Relaxed structures from a DFT study of a vacancy of O at the 180° domain wall on (010) in polar orthorhombic (Pca21) Hf0.5Zr0.5O2

They can include metastable forms and reference structures, such as a clean host or a free molecule. Learned potentials proposed many of the starting structures, and made any amorphous part.

The defect with the wall at one place (Hf28O111Zr28, charge +2), relaxed in r2SCAN+rVV10:
167
Lattice="5.0629 5.2509 0 -5.0629 5.2509 0 0.001 0.0001 35.2089" pbc="T T T"
O -1.212 1.373 0.223
O -3.76 6.509 0.228
O 1.302 6.509 0.228
O -1.212 6.624 0.223
Hf 0.078 2.809 1.151
Zr -2.454 5.077 1.158
Zr 2.609 5.078 1.158
Hf 0.078 8.06 1.15
O -3.107 3.277 2.104
O 1.956 3.277 2.104
O -0.565 4.565 2.132
O -0.565 9.816 2.132
O -0.551 1.944 2.883
O -3.092 5.904 2.909
O 1.97 5.905 2.91
O -0.551 7.195 2.883
Hf 0.102 0.184 3.842
Hf 0.102 5.436 3.842
Zr -2.429 7.714 3.836
Zr 2.633 7.714 3.836
O -1.164 3.878 4.817
O -3.71 4.021 4.815
O 1.353 4.021 4.814
O -1.165 9.129 4.818
O -1.151 1.248 5.232
O -1.151 6.498 5.232
O -3.699 6.653 5.233
O 1.365 6.653 5.235
Hf 0.098 2.811 6.158
Zr -2.433 5.099 6.166
Zr 2.63 5.099 6.167
Hf 0.098 8.062 6.161
O -3.127 3.313 7.163
O 1.934 3.313 7.162
O -0.583 4.551 7.19
O -0.582 9.803 7.189
O -0.564 1.94 7.896
O -3.102 5.93 7.923
O 1.964 5.926 7.927
O -0.559 7.193 7.898
Hf 0.117 0.198 8.85
Zr -2.414 7.732 8.843
Zr 2.653 7.728 8.841
Hf 0.119 5.44 8.852
O -1.151 3.875 9.86
O -3.697 4.042 9.858
O 1.361 4.04 9.864
O -1.154 9.142 9.861
O -1.119 1.253 10.278
O -1.122 6.506 10.261
O -3.671 6.678 10.259
O 1.395 6.677 10.27
Hf 0.116 2.815 11.189
Zr -2.412 5.116 11.173
Zr 2.648 5.117 11.189
Hf 0.122 8.082 11.162
O -3.128 3.338 12.226
O 1.941 3.333 12.205
O -0.567 4.558 12.219
O -0.575 9.804 12.252
O -3.092 5.935 12.931
O -0.535 7.201 12.911
O -0.543 1.954 12.982
O 2.003 5.948 12.971
Hf 0.137 5.476 13.849
Zr -2.346 7.736 13.83
Hf 0.151 0.203 13.889
Zr -2.399 2.508 13.877
O -1.127 3.929 14.875
O 1.387 4.073 14.873
O -1.13 9.143 14.925
O -3.672 4.083 14.965
O -3.603 6.711 15.23
O -1.094 6.47 15.289
O 1.411 6.725 15.291
O -1.063 1.313 15.452
Hf 0.232 2.897 16.066
Zr -2.412 5.124 16.257
Zr 2.656 5.139 16.261
Hf 0.098 8.055 16.255
O 1.878 3.382 17.273
O 4.379 4.568 17.345
O -3.277 3.409 17.387
O -0.708 4.241 17.396
O 1.899 6.022 17.938
O -3.398 6.068 17.854
O -0.695 7.027 17.872
Hf -4.866 5.202 19.03
Hf 0.113 5.353 18.964
Zr -2.434 7.682 18.958
Zr 2.514 7.744 19.05
O 1.415 4.024 19.922
O -1.119 3.745 19.952
O -3.648 3.984 20.03
O 3.926 6.416 19.982
O -1.101 8.964 19.965
O -1.147 6.376 20.283
O -3.685 6.598 20.326
O 1.354 6.626 20.35
Hf 0.161 2.763 21.332
Zr 2.68 5.054 21.349
Zr -2.368 5.06 21.424
Hf 0.098 7.969 21.404
O -3.122 3.252 22.296
O 1.976 3.27 22.254
O -0.54 4.508 22.301
O -0.551 9.784 22.259
O -0.653 1.838 22.914
O 1.901 5.879 23.016
O -0.651 7.106 23.019
O -3.159 5.899 23.053
Hf 0.053 0.145 24.048
Zr 2.582 7.67 24.048
Hf 0.062 5.387 24.07
Zr -2.485 7.678 24.071
O 1.267 3.846 24.94
O -1.248 3.972 24.933
O 3.815 3.979 24.927
O 1.264 9.099 24.938
O 1.289 1.341 25.382
O -1.219 6.488 25.394
O 3.854 6.49 25.363
O 1.299 6.588 25.377
Hf 0.008 2.782 26.367
Zr -2.522 5.048 26.372
Zr 2.549 5.053 26.373
Hf 0.013 8.034 26.361
O -1.869 3.243 27.264
O 0.656 4.547 27.291
O -1.868 8.496 27.261
O 0.652 9.797 27.295
O 0.668 1.909 28.047
O 0.669 7.158 28.043
O -1.856 5.885 28.071
O 3.216 5.891 28.064
Hf 0.016 0.157 29.057
Hf 0.013 5.407 29.054
Zr -2.517 7.69 29.052
Zr 2.544 7.69 29.055
O 1.266 3.853 29.972
O -1.252 3.994 29.97
O 3.811 3.995 29.969
O 1.266 9.103 29.974
O -1.235 1.365 30.399
O -3.781 6.483 30.398
O 1.281 6.482 30.395
O -1.234 6.617 30.399
Hf 0.013 2.791 31.369
Zr -2.517 5.067 31.381
Zr 2.545 5.067 31.38
Hf 0.012 8.042 31.37
O -1.856 3.261 32.298
O 0.661 4.556 32.322
O -1.856 8.512 32.297
O 0.661 9.807 32.322
O 0.681 1.929 33.077
O -1.843 5.891 33.106
O 3.22 5.891 33.106
O 0.681 7.179 33.076
Hf 0.037 0.178 34.061
Hf 0.038 5.429 34.062
Zr -2.493 7.697 34.059
Zr 2.57 7.697 34.059
O -1.187 3.881 34.982
O -3.733 3.999 34.983
O 1.33 3.999 34.983
O -1.187 9.132 34.982
